Relaxed point defects in CaZnAsF (P4/nmm)

Each is one defect in a periodic cell, named by the atoms that it adds and removes. Nearby atoms may have rearranged, and its site needn't be the most stable one. Unless it was free, the lattice is the bulk crystal's, which may come from another functional.

Ca in place of one F atom (As16Ca17F15Zn16, charge +3), loosely relaxed in r2SCAN:
64
Lattice="-7.9429 -7.9429 0 7.9429 -7.9429 0 0 -7.9429 8.7815" pbc="T T T"
F 3.058 -10.746 0.003
F 3.008 -6.949 0.023
F 3.061 -3.162 0.01
F -0.479 -14.897 0.162
Ca 1.051 -10.864 1.208
Ca 1.045 -3.036 1.212
Ca -2.927 -10.99 1.27
Ca 5.005 -10.853 1.269
Ca -2.806 -6.952 1.299
Ca 1.013 -6.947 1.252
Ca 4.946 -6.95 1.345
Ca 0.61 -14.899 2.291
As -5.052 -8.851 2.648
As 2.884 -12.996 2.652
As -0.986 -8.955 2.709
As -0.99 -4.946 2.711
As -4.961 -12.914 2.815
As 2.977 -8.927 2.812
As -1.158 -16.897 2.994
As -1.155 -12.889 3.001
Zn 4.918 -12.973 4.215
Zn 2.959 -10.986 4.246
Zn -4.989 -10.851 4.241
Zn -3.017 -8.866 4.224
Zn -1.041 -6.954 4.247
Zn 0.979 -8.962 4.334
Zn 0.975 -4.927 4.334
Zn 2.948 -14.896 4.373
Zn 6.948 -11.004 4.371
Zn -0.993 -10.83 4.38
Zn 2.952 -6.949 4.382
Zn 0.953 -16.919 4.46
Zn 0.959 -12.853 4.459
Zn -3.101 -12.887 4.554
Zn 4.832 -8.956 4.559
Zn -1.237 -14.903 4.671
As 0.89 -6.942 5.837
As 1.003 -18.842 5.927
As 0.937 -14.885 5.947
As 4.951 -14.885 5.875
As 4.973 -11.099 5.878
As 1.005 -10.929 5.93
As -2.973 -10.75 5.881
As -3.238 -14.89 6.23
Ca -4.781 -12.392 7.247
Ca -4.768 -17.403 7.262
Ca -0.981 -20.823 7.448
Ca -0.974 -16.902 7.543
Ca 3.022 -16.769 7.489
Ca 3.021 -13.02 7.489
Ca -0.982 -12.887 7.545
Ca -0.982 -8.97 7.452
F 1.199 -20.719 8.547
Ca -6.212 -14.9 8.457
F 1.2 -9.076 8.55
F 1.015 -16.854 8.743
F -0.966 -14.895 8.733
F 1.013 -12.928 8.743
F -0.953 -18.916 8.764
F -3.015 -16.936 8.755
F 5.074 -16.766 8.771
F 5.078 -13.021 8.772
F -3.026 -12.86 8.756
F -0.96 -10.875 8.768

Ca in place of one F atom (As16Ca17F15Zn16, charge +2, atomic moments summing to 0.3 μB), relaxed in r2SCAN:
64
Lattice="-7.9429 -7.9429 0 7.9429 -7.9429 0 0 -7.9429 8.7815" pbc="T T T"
Ca 1.007 -10.885 1.219
Ca 4.993 -6.95 1.227
Ca -2.956 -6.943 1.188
Ca 1.008 -6.948 1.243
Ca 1.008 -3.012 1.221
Ca -2.959 -10.932 1.271
Ca 4.979 -10.908 1.267
Ca 0.93 -14.899 2.627
As -0.977 -8.937 2.747
As -0.979 -4.973 2.747
As -4.944 -12.917 2.777
As 2.983 -12.922 2.774
As -4.948 -8.929 2.778
As 3.002 -8.93 2.774
As -1.031 -16.897 2.858
As -1.025 -12.898 2.855
Zn 4.997 -12.922 4.329
Zn 6.956 -10.97 4.341
Zn -4.947 -10.93 4.327
Zn -0.982 -10.88 4.343
Zn 2.989 -10.915 4.32
Zn 1.004 -8.952 4.321
Zn -2.938 -8.927 4.339
Zn -0.994 -6.956 4.296
Zn 3.014 -6.952 4.33
Zn 1.005 -4.944 4.325
Zn -3.011 -12.905 4.417
Zn 4.926 -8.931 4.426
Zn 1.005 -17.029 4.498
Zn -1.168 -14.897 4.539
Zn 3.131 -14.893 4.451
Zn 1.004 -12.759 4.5
As 1.005 -14.891 5.868
As 4.976 -10.964 5.912
As -2.953 -10.882 5.919
As 1.007 -6.946 5.857
As 1.001 -18.912 5.976
As 5.026 -14.889 5.963
As 1.005 -10.865 5.977
As -3.065 -14.888 6.065
Ca -4.79 -17.137 7.34
Ca -4.807 -12.646 7.319
Ca -1.091 -20.738 7.406
Ca -1.088 -9.05 7.408
Ca -0.972 -16.877 7.511
Ca 2.997 -16.849 7.502
Ca -0.977 -12.908 7.514
Ca 2.997 -12.939 7.503
F 1.013 -20.681 8.591
Ca -6.741 -14.89 8.58
F 6.941 -14.898 8.648
F 1.025 -9.101 8.593
F 1.01 -16.86 8.741
F -0.969 -14.894 8.733
F 1.01 -12.922 8.742
F -0.999 -18.849 8.76
F 3.014 -18.804 8.768
F -2.967 -16.906 8.751
F 4.982 -16.872 8.763
F 2.997 -14.893 8.754
F -2.969 -12.879 8.755
F 4.984 -12.913 8.767
F 3.018 -10.986 8.773
F -0.998 -10.936 8.765

Ca in place of one As atom (As15Ca17F16Zn16, charge +1), loosely relaxed in r2SCAN:
64
Lattice="-7.9429 -7.9429 0 7.9429 -7.9429 0 0 -7.9429 8.7815" pbc="T T T"
F -2.957 -12.888 0.011
F 0.993 -12.944 0.006
F -1.002 -10.979 0.025
F 2.987 -10.979 0.026
F -4.946 -10.859 0.028
F -2.994 -8.949 0.011
F 4.981 -8.948 0.01
F -2.999 -4.943 0.012
F -1.011 -2.916 0.027
Ca -2.997 -6.948 1.247
Ca 0.993 -14.897 1.33
Ca 0.993 -10.992 1.293
Ca 4.985 -6.949 1.251
Ca 0.993 -2.917 1.27
Ca -2.973 -10.918 1.358
Ca 4.96 -10.917 1.356
Ca 0.994 -6.948 1.491
As -4.978 -12.932 2.736
As -0.976 -8.917 2.738
As 2.963 -8.918 2.739
As -0.979 -4.988 2.734
As -0.932 -16.864 2.845
As -0.948 -12.924 2.832
As 2.931 -12.928 2.834
As -5.021 -8.92 2.844
Zn -0.92 -18.864 4.323
Zn -2.963 -12.936 4.316
Zn 4.948 -12.937 4.315
Zn -5.037 -10.921 4.323
Zn -0.923 -10.927 4.322
Zn 2.909 -10.928 4.323
Zn -3.001 -8.896 4.312
Zn 4.989 -8.896 4.312
Zn -1.029 -6.952 4.337
Zn 3.016 -6.953 4.338
Zn 0.993 -8.926 4.38
Zn 0.993 -4.991 4.366
Zn -0.79 -14.89 4.477
Zn 2.777 -14.892 4.479
Zn 0.994 -16.738 4.78
Zn 0.991 -13.048 4.753
As -2.902 -14.886 5.942
As 4.887 -14.886 5.941
As -2.979 -10.911 5.854
As 4.966 -10.911 5.852
As 0.993 -6.958 5.915
As 0.992 -18.998 5.979
As 0.993 -10.807 5.984
Ca 0.994 -14.882 7.146
Ca -1.17 -17.142 7.431
Ca 3.156 -17.144 7.432
Ca -1.182 -12.643 7.433
Ca 3.167 -12.643 7.436
Ca -0.963 -20.888 7.508
Ca -4.986 -16.844 7.501
Ca -4.994 -12.944 7.508
Ca -0.97 -8.901 7.501
F 0.993 -16.78 8.489
F -0.866 -14.887 8.46
F 2.85 -14.888 8.461
F 0.993 -12.987 8.496
F -6.95 -16.85 8.777
F -4.96 -14.897 8.767
F 6.948 -14.897 8.769

Ca in place of one As atom (As15Ca17F16Zn16, charge +3), loosely relaxed in r2SCAN:
64
Lattice="-7.9429 -7.9429 0 7.9429 -7.9429 0 0 -7.9429 8.7815" pbc="T T T"
F -2.923 -12.888 0.056
F -1.001 -10.975 0.059
F 2.987 -10.975 0.06
F -4.941 -10.871 0.064
F -3.032 -8.95 0.067
F 5.019 -8.948 0.068
F -3.033 -4.945 0.057
F -1.016 -2.928 0.064
Ca 0.994 -14.895 1.234
Ca 0.993 -10.973 1.284
Ca -3.035 -6.944 1.28
Ca 5.022 -6.943 1.283
Ca 0.993 -2.94 1.264
Ca -2.973 -10.924 1.393
Ca 4.96 -10.924 1.395
Ca 0.993 -6.941 1.489
As -0.968 -16.839 2.812
As -4.976 -12.922 2.767
As -0.969 -12.944 2.817
As 2.954 -12.946 2.817
As -4.989 -8.897 2.812
As -0.973 -8.93 2.769
As 2.959 -8.931 2.768
As -0.979 -4.98 2.767
Zn -5.002 -10.915 4.332
Zn -0.952 -10.929 4.345
Zn 2.938 -10.929 4.345
Zn 6.987 -10.916 4.332
Zn -2.976 -16.842 4.351
Zn 0.993 -16.767 4.371
Zn -0.861 -14.892 4.415
Zn 2.848 -14.892 4.414
Zn 0.993 -13.028 4.397
Zn -6.949 -12.876 4.371
Zn -2.972 -12.943 4.354
Zn 4.958 -12.944 4.354
Zn 0.993 -8.972 4.386
Zn -2.981 -8.899 4.35
Zn -1.021 -6.953 4.356
Zn 3.007 -6.952 4.356
As -2.98 -10.916 5.88
As 4.965 -10.916 5.879
As 0.993 -6.949 5.934
As 0.993 -18.736 5.969
As -2.885 -14.89 5.962
As 4.871 -14.891 5.963
As 0.993 -11.039 5.986
Ca 0.995 -14.893 7.091
Ca -0.97 -20.867 7.511
Ca -1.24 -17.119 7.529
Ca 3.226 -17.119 7.532
Ca -4.982 -16.863 7.515
Ca -4.986 -12.924 7.511
Ca -1.234 -12.662 7.516
Ca 3.218 -12.665 7.517
Ca -0.975 -8.919 7.515
F -0.855 -14.89 8.432
F 2.841 -14.889 8.434
F 0.994 -16.719 8.46
F 0.992 -13.054 8.473
F -4.967 -14.893 8.744
F 6.954 -14.893 8.746
F 0.993 -8.943 8.747
F 0.994 -20.85 8.754

Ca in place of one As atom (As15Ca17F16Zn16, charge -1), loosely relaxed in r2SCAN:
64
Lattice="-7.9429 -7.9429 0 7.9429 -7.9429 0 0 -7.9429 8.7815" pbc="T T T"
F -0.962 -14.895 0.02
F 1.003 -12.93 0.032
F -4.963 -10.895 0.004
F -6.941 -8.913 0.026
F -4.974 -6.953 0.004
Ca 0.983 -10.965 1.286
Ca -2.989 -10.932 1.347
Ca 4.946 -10.904 1.342
Ca -3.007 -6.945 1.252
Ca 4.993 -6.947 1.262
Ca 0.981 -2.928 1.278
Ca 0.987 -14.89 1.433
Ca 0.979 -6.941 1.521
As -5.008 -12.937 2.736
As -0.974 -8.919 2.734
As 2.933 -8.912 2.737
As -0.978 -4.987 2.736
As -1.018 -16.859 2.79
As 2.953 -12.958 2.849
As -1.014 -12.929 2.786
As -5.006 -8.882 2.862
Zn -0.921 -18.819 4.28
Zn -2.97 -16.809 4.309
Zn -2.96 -12.975 4.309
Zn 4.95 -12.991 4.314
Zn -0.922 -10.97 4.278
Zn 2.897 -10.955 4.282
Zn -5.048 -10.895 4.278
Zn -2.99 -8.856 4.307
Zn -0.94 -6.955 4.345
Zn 0.99 -8.928 4.388
Zn 2.988 -6.95 4.365
Zn 0.988 -4.977 4.384
Zn -0.766 -14.905 4.692
Zn 1.041 -13.16 4.849
Zn 1.051 -16.635 4.874
Zn 2.845 -14.89 4.899
As -2.993 -10.916 5.822
As 4.95 -10.924 5.822
As 0.981 -18.966 5.963
As -3.036 -14.893 5.971
As 5.153 -14.893 5.984
As 0.982 -10.828 5.962
As 1.031 -6.949 5.951
Ca 0.958 -14.889 7.223
Ca -1.199 -17.115 7.37
Ca 3.181 -17.081 7.376
Ca -1.194 -12.673 7.369
Ca 3.174 -12.706 7.381
Ca -0.936 -20.899 7.519
Ca -5.001 -16.842 7.503
Ca -5.004 -12.946 7.508
Ca -0.94 -8.889 7.513
F 0.973 -16.786 8.525
F -0.928 -14.891 8.518
F 2.867 -14.893 8.516
F 0.974 -12.996 8.528
F -2.965 -20.838 8.763
F -1.003 -18.898 8.769
F 2.973 -18.888 8.775
F -3.006 -16.899 8.778
F 4.979 -16.881 8.762
F -3.005 -12.879 8.773
F -1.012 -10.887 8.774

Ca in place of one As atom (As15Ca17F16Zn16, charge -3, atomic moments summing to 0.9 μB), loosely relaxed in r2SCAN:
64
Lattice="-7.9429 -7.9429 0 7.9429 -7.9429 0 0 -7.9429 8.7815" pbc="T T T"
F -0.964 -14.894 0.009
F 0.993 -12.93 0.026
F -6.95 -8.907 0.028
F -4.994 -6.952 0.009
Ca 0.993 -10.96 1.284
Ca -2.974 -10.919 1.324
Ca 4.959 -10.917 1.32
Ca -3.014 -6.948 1.274
Ca 4.997 -6.949 1.274
Ca 0.992 -2.922 1.287
Ca 0.99 -6.934 1.491
Ca 0.992 -14.886 1.554
As -1.039 -16.888 2.741
As -4.994 -12.931 2.742
As -1.033 -12.896 2.743
As 3.02 -12.895 2.74
As -4.919 -8.945 2.746
As -0.957 -8.918 2.741
As 2.944 -8.918 2.743
As -0.963 -4.985 2.741
Zn -0.922 -18.803 4.277
Zn -2.938 -16.798 4.306
Zn -2.932 -12.994 4.308
Zn 4.917 -12.991 4.307
Zn -0.918 -10.986 4.285
Zn 2.905 -10.987 4.286
Zn -5.034 -10.865 4.276
Zn -3.013 -8.856 4.303
Zn -0.948 -6.953 4.347
Zn 2.934 -6.954 4.349
Zn 0.993 -8.931 4.378
Zn 0.992 -4.978 4.365
Zn 0.993 -16.592 4.856
Zn 0.991 -13.178 4.877
Zn -0.778 -14.888 4.975
Zn 2.762 -14.885 4.97
As -2.976 -10.924 5.823
As 4.963 -10.923 5.822
As 0.992 -18.949 5.934
As -3.136 -14.896 5.962
As 5.12 -14.895 5.958
As 0.993 -10.827 5.952
As 0.992 -6.948 5.954
Ca 0.994 -14.901 7.193
Ca -1.197 -17.079 7.368
Ca 3.184 -17.079 7.362
Ca -1.192 -12.722 7.383
Ca 3.179 -12.721 7.383
Ca -0.938 -20.904 7.507
Ca -5.016 -16.832 7.506
Ca -5.019 -12.96 7.508
Ca -0.941 -8.889 7.506
F 0.992 -16.802 8.543
F 0.993 -12.992 8.546
F -0.91 -14.891 8.615
F 2.896 -14.89 8.615
F -2.955 -20.841 8.748
F -0.991 -18.887 8.745
F 2.976 -18.886 8.742
F -3.001 -16.885 8.745
F 4.986 -16.885 8.742
F -3.003 -12.898 8.747
F -0.988 -10.899 8.749
F 2.973 -10.899 8.752

Ca in place of one As atom (As15Ca17F16Zn16, charge +2, atomic moments summing to 0.5 μB), loosely relaxed in r2SCAN:
64
Lattice="-7.9429 -7.9429 0 7.9429 -7.9429 0 0 -7.9429 8.7815" pbc="T T T"
F -2.936 -12.892 0.038
F -0.999 -10.975 0.043
F 2.985 -10.975 0.044
F -4.945 -10.867 0.048
F -3.016 -8.947 0.041
F 5.003 -8.945 0.041
F -3.02 -4.947 0.038
F -1.012 -2.924 0.047
Ca 0.994 -14.896 1.284
Ca 0.993 -10.988 1.297
Ca -3.032 -6.946 1.278
Ca 5.021 -6.946 1.282
Ca 0.993 -2.923 1.275
Ca -2.973 -10.921 1.375
Ca 4.96 -10.92 1.375
Ca 0.993 -6.941 1.47
As -4.98 -12.928 2.749
As -0.972 -8.921 2.75
As 2.958 -8.921 2.749
As -0.976 -4.985 2.749
As -0.949 -16.857 2.832
As -0.954 -12.933 2.827
As 2.94 -12.932 2.827
As -5.007 -8.914 2.832
Zn -2.971 -12.942 4.334
Zn 4.957 -12.942 4.334
Zn -5.015 -10.924 4.333
Zn -0.943 -10.923 4.335
Zn 2.929 -10.923 4.336
Zn 7 -10.924 4.334
Zn -2.983 -8.897 4.335
Zn 4.969 -8.897 4.335
Zn -1.017 -6.951 4.345
Zn 3.004 -6.951 4.345
Zn -0.843 -14.894 4.432
Zn 2.83 -14.894 4.431
Zn 0.993 -8.942 4.391
Zn 0.993 -4.961 4.385
Zn 0.993 -16.747 4.566
Zn 0.993 -13.049 4.553
As -2.979 -10.915 5.869
As 4.965 -10.915 5.869
As 0.993 -6.952 5.932
As 0.992 -18.881 5.978
As -2.899 -14.888 5.951
As 4.884 -14.887 5.95
As 0.993 -10.916 5.979
Ca 0.993 -14.886 7.087
Ca -0.963 -20.877 7.51
Ca -1.206 -17.122 7.49
Ca 3.193 -17.122 7.491
Ca -4.988 -16.855 7.508
Ca -4.993 -12.933 7.509
Ca -1.209 -12.66 7.484
Ca 3.195 -12.659 7.486
Ca -0.968 -8.911 7.509
F -0.855 -14.888 8.43
F 2.84 -14.888 8.43
F 0.993 -16.741 8.459
F 0.993 -13.029 8.473
F 0.994 -20.869 8.776
F -4.969 -14.895 8.76
F 6.957 -14.895 8.761
F 0.993 -8.925 8.767

Ca in place of one As atom (As15Ca17F16Zn16, charge -2, atomic moments summing to 0.4 μB), loosely relaxed in r2SCAN:
64
Lattice="-7.9429 -7.9429 0 7.9429 -7.9429 0 0 -7.9429 8.7815" pbc="T T T"
F -0.968 -14.895 0.017
F 0.993 -12.927 0.039
F -6.95 -8.913 0.034
F -4.989 -6.952 0.017
Ca 0.993 -10.96 1.29
Ca -2.974 -10.916 1.342
Ca 4.959 -10.915 1.335
Ca -3.014 -6.945 1.278
Ca 4.998 -6.944 1.278
Ca 0.993 -2.924 1.286
Ca 0.992 -14.887 1.491
Ca 0.99 -6.934 1.517
As -4.993 -12.931 2.744
As -0.955 -8.913 2.742
As 2.942 -8.914 2.741
As -0.965 -4.986 2.743
As -1.004 -16.856 2.808
As -1 -12.93 2.804
As 2.984 -12.933 2.804
As -4.955 -8.913 2.811
Zn -0.928 -18.827 4.29
Zn -2.97 -16.8 4.304
Zn -2.956 -12.992 4.306
Zn 4.941 -12.991 4.306
Zn -0.919 -10.961 4.291
Zn 2.905 -10.963 4.291
Zn -5.031 -10.885 4.29
Zn -2.986 -8.857 4.302
Zn 0.994 -8.927 4.385
Zn -0.953 -6.95 4.373
Zn 2.941 -6.951 4.375
Zn 0.993 -4.984 4.373
Zn 0.993 -16.632 4.789
Zn -0.781 -14.9 4.843
Zn 2.767 -14.9 4.846
Zn 0.994 -13.171 4.783
As -2.975 -10.922 5.828
As 4.96 -10.923 5.828
As 0.991 -18.956 5.947
As -3.111 -14.893 5.971
As 5.099 -14.892 5.968
As 0.993 -10.842 5.955
As 0.993 -6.949 5.962
Ca 0.993 -14.893 7.205
Ca -1.202 -17.079 7.36
Ca 3.189 -17.079 7.357
Ca -1.196 -12.712 7.364
Ca 3.182 -12.711 7.366
Ca -0.942 -20.901 7.507
Ca -5.013 -16.831 7.501
Ca -5.015 -12.958 7.506
Ca -0.944 -8.887 7.501
F 0.993 -16.791 8.513
F 0.993 -12.997 8.52
F -0.901 -14.89 8.569
F 2.887 -14.889 8.569
F -2.957 -20.833 8.765
F -0.992 -18.885 8.763
F 2.977 -18.885 8.761
F -4.959 -18.841 8.772
F -3.001 -16.887 8.766
F 4.987 -16.886 8.763
F -3.001 -12.889 8.765
F -1 -10.898 8.771

Zn in place of one F atom (As16Ca16F15Zn17, charge +1), loosely relaxed in r2SCAN:
64
Lattice="-7.9429 -7.9429 0 7.9429 -7.9429 0 0 -7.9429 8.7815" pbc="T T T"
F 0.973 -12.845 0.006
F -0.999 -10.927 0.002
F 2.997 -10.794 0.015
F 4.979 -8.898 0.007
F 2.974 -6.95 0.025
F 4.98 -5 0.012
F 3.006 -3.112 0.021
F -0.998 -2.972 0.003
F -0.966 -14.897 0.059
Ca -3.046 -6.942 1.138
Ca -2.962 -10.961 1.3
Ca 0.993 -10.899 1.253
Ca 4.977 -10.882 1.286
Ca 0.966 -6.948 1.272
Ca 4.948 -6.95 1.301
Ca 0.996 -2.994 1.254
Ca 0.781 -14.88 1.643
As 2.936 -12.928 2.736
As -4.991 -8.921 2.747
As -4.973 -12.914 2.841
As -0.992 -8.925 2.774
As 2.973 -8.928 2.835
As -1.001 -4.984 2.763
As -1.046 -16.882 2.861
As -1.052 -12.909 2.866
Zn 4.923 -12.961 4.308
Zn 2.982 -10.966 4.327
Zn 6.965 -10.964 4.337
Zn -4.961 -10.877 4.332
Zn -0.977 -10.883 4.346
Zn -3.004 -8.896 4.328
Zn -1.05 -6.948 4.332
Zn 0.989 -16.875 4.395
Zn -4.974 -14.897 4.409
Zn 2.956 -14.894 4.359
Zn 0.99 -12.905 4.4
Zn 0.985 -8.947 4.396
Zn 0.978 -4.95 4.388
Zn -3.01 -16.882 4.463
Zn -1.075 -14.893 4.476
Zn -3.012 -12.912 4.467
As 0.99 -18.834 5.949
As 4.942 -14.894 5.943
As 5.011 -11.021 5.915
As -2.926 -10.833 5.931
As 0.976 -14.891 5.963
As 1.002 -10.943 5.953
As 0.938 -6.943 5.954
As -3.047 -14.898 6.075
Ca -4.806 -17.314 7.328
Ca -4.831 -12.467 7.302
Ca -0.981 -16.893 7.521
Ca 2.99 -16.795 7.502
Ca 2.988 -12.992 7.501
Ca -0.984 -12.895 7.521
Ca -0.978 -20.87 7.551
Ca -0.969 -8.923 7.551
Zn -5.66 -14.886 8.102
F -2.993 -16.955 8.749
F -2.991 -12.832 8.749
F 0.99 -16.857 8.772
F -1.016 -14.896 8.758
F 0.991 -12.924 8.775
F 0.995 -9.006 8.765

Zn in place of one As atom (As15Ca16F16Zn17, charge +1), relaxed in r2SCAN:
64
Lattice="-7.9429 -7.9429 0 7.9429 -7.9429 0 0 -7.9429 8.7815" pbc="T T T"
F -2.992 -12.897 0.007
F 0.994 -12.947 0.047
F -4.966 -10.886 0.024
F -1.001 -10.934 0.001
F 2.987 -10.934 0.001
F -6.95 -8.925 0.01
F -2.987 -8.924 0.01
F 4.974 -8.924 0.009
F -4.952 -6.973 0.027
F 6.939 -6.973 0.028
F -2.964 -4.953 0.008
F -0.992 -2.943 0.023
Ca 0.993 -6.952 1.228
Ca -2.933 -6.939 1.235
Ca 4.92 -6.94 1.236
Ca 0.994 -14.9 1.323
Ca -2.971 -10.9 1.269
Ca 0.993 -10.929 1.265
Ca 4.957 -10.901 1.267
Ca 0.992 -2.969 1.259
As -4.968 -12.892 2.768
As -1.003 -12.839 2.766
As 2.989 -12.842 2.767
As -1.006 -8.924 2.787
As 2.993 -8.926 2.787
As -0.988 -4.945 2.768
As -0.893 -16.849 2.956
As -5.06 -8.909 2.954
Zn -1.06 -14.766 4.278
Zn 3.048 -14.77 4.278
Zn -1.003 -6.941 4.326
Zn 2.99 -6.943 4.328
Zn -0.983 -18.914 4.44
Zn -2.978 -16.879 4.402
Zn -2.995 -12.861 4.366
Zn 4.98 -12.861 4.365
Zn -4.975 -10.972 4.439
Zn -0.987 -10.906 4.381
Zn 2.973 -10.908 4.381
Zn -2.978 -8.935 4.401
Zn 0.993 -8.939 4.389
Zn 0.993 -5.023 4.351
Zn 0.992 -12.934 4.489
Zn 0.995 -17.083 4.719
Zn 0.992 -14.995 5.791
As 0.993 -6.976 5.94
As -2.922 -14.857 5.952
As 4.909 -14.856 5.951
As -2.969 -10.907 5.984
As 0.992 -10.896 5.975
As 4.955 -10.908 5.985
As 0.993 -19.107 6.055
Ca -0.987 -16.951 7.501
Ca 2.972 -16.951 7.5
Ca -4.973 -16.872 7.516
Ca -1.029 -12.824 7.499
Ca 3.015 -12.824 7.502
Ca -0.983 -8.929 7.515
Ca -0.991 -20.879 7.56
Ca -4.965 -12.937 7.559
F -0.944 -14.888 8.675
F 2.929 -14.889 8.675
F 0.993 -12.922 8.685
F 0.993 -16.895 8.765

One Zn vacancy (As32Ca32F32Zn31, charge -2), relaxed in r2SCAN:
127
Lattice="7.9429 7.9429 -8.7815 7.9429 -7.9429 -8.7815 -7.9429 7.9429 -8.7815" pbc="T T T"
As 6.964 6.967 -23.531
Zn 6.996 5.012 -21.962
Zn 4.984 6.961 -21.962
As 4.97 4.974 -20.373
As 8.955 4.991 -20.389
As 4.938 8.936 -20.376
Ca 2.978 2.981 -18.829
Ca 6.952 2.984 -18.834
Ca 10.922 2.994 -18.849
Ca 2.978 6.96 -18.844
Ca 6.958 6.978 -18.842
Ca 2.978 10.911 -18.844
F 2.979 0.993 -17.596
F 6.946 0.993 -17.571
F 10.922 0.993 -17.571
F 0.988 2.976 -17.575
F 4.969 2.976 -17.574
F 8.938 2.979 -17.567
F 12.905 2.979 -17.567
F 2.979 4.981 -17.6
F 6.946 4.967 -17.568
F 0.997 6.953 -17.558
F 4.959 6.952 -17.558
F 2.979 8.935 -17.564
F 0.997 10.919 -17.558
F 4.959 10.919 -17.558
F 2.979 12.89 -17.6
F 0.988 14.896 -17.574
F 6.927 8.935 -17.523
Ca 8.923 0.993 -16.289
Ca 12.92 0.993 -16.289
Ca 1.02 4.949 -16.28
Ca 4.937 4.949 -16.28
Ca 8.931 4.962 -16.301
Ca 1.005 8.936 -16.275
Ca 4.952 8.936 -16.275
Ca 1.02 12.923 -16.28
Ca 1.023 0.993 -16.248
Ca 4.935 0.993 -16.248
As 2.978 -0.983 -14.818
As 6.937 -0.976 -14.75
As 10.922 -0.996 -14.768
As 2.978 2.969 -14.817
As 10.921 2.981 -14.768
As -0.988 6.937 -14.752
As 6.944 6.936 -14.752
As 2.978 6.974 -14.758
As -0.987 10.935 -14.752
As 2.979 10.898 -14.758
As -0.98 2.961 -14.749
As 6.937 2.961 -14.75
Zn 2.978 -2.934 -13.262
Zn 2.977 4.921 -13.261
Zn 10.922 -2.967 -13.18
Zn 6.904 -2.931 -13.181
Zn 8.917 -0.982 -13.18
Zn 1.155 -0.825 -13.162
Zn 4.802 -0.826 -13.163
Zn 10.921 0.993 -13.193
Zn 1.155 2.812 -13.161
Zn 4.802 2.812 -13.162
Zn -2.96 2.968 -13.18
Zn 8.916 2.968 -13.18
Zn -0.948 4.917 -13.18
Zn 6.904 4.917 -13.18
Zn 10.921 4.952 -13.18
Zn -2.966 6.931 -13.159
Zn 8.923 6.931 -13.159
Zn -0.988 8.936 -13.202
Zn 2.979 8.936 -13.184
Zn 6.945 8.936 -13.202
Zn -2.966 10.941 -13.159
Zn -0.955 0.993 -13.138
Zn 6.912 0.993 -13.138
Zn 1.002 6.929 -13.146
Zn 4.955 6.928 -13.146
Zn 1.003 10.944 -13.146
As 4.945 -2.952 -11.608
As 8.93 -2.969 -11.592
As 8.962 0.993 -11.594
As 1.011 4.938 -11.607
As 4.945 4.938 -11.608
As -2.973 4.955 -11.591
As 8.93 4.955 -11.591
As -2.976 8.936 -11.597
As 0.989 8.936 -11.588
As 4.969 8.936 -11.588
As 0.967 0.993 -11.521
As 4.991 0.993 -11.522
Ca 6.948 -4.958 -10.053
Ca 2.978 -0.958 -10.106
Ca 6.942 -0.964 -10.061
Ca -0.985 2.95 -10.061
Ca 2.978 2.943 -10.106
Ca 6.942 2.95 -10.061
Ca -0.991 6.944 -10.053
Ca 2.978 6.935 -10.068
Ca 6.948 6.944 -10.053
Ca -4.964 6.948 -10.047
F 6.956 -6.95 -8.789
F 2.979 -2.97 -8.79
F 6.954 -2.976 -8.786
F 0.994 -0.995 -8.77
F 4.962 -0.994 -8.77
F 2.978 0.992 -8.763
F 0.994 2.98 -8.769
F 4.962 2.98 -8.77
F -0.997 4.961 -8.787
F 2.978 4.955 -8.791
F 6.954 4.961 -8.787
F -2.974 6.953 -8.793
F 0.994 6.95 -8.786
F 4.962 6.95 -8.786
F 6.973 0.993 -8.741
Ca 4.969 -2.981 -7.519
Ca 0.99 0.993 -7.518
Ca 4.967 0.993 -7.518
Ca -3.006 4.98 -7.499
Ca 0.988 4.966 -7.519
Ca 4.969 4.966 -7.52
As 2.978 -0.998 -5.972
As -0.998 2.991 -5.971
As 2.979 2.982 -5.972
Zn 2.979 0.993 -4.409
Zn -2.988 3.001 -4.365
Zn 0.98 2.997 -4.378
As 0.99 0.993 -2.815
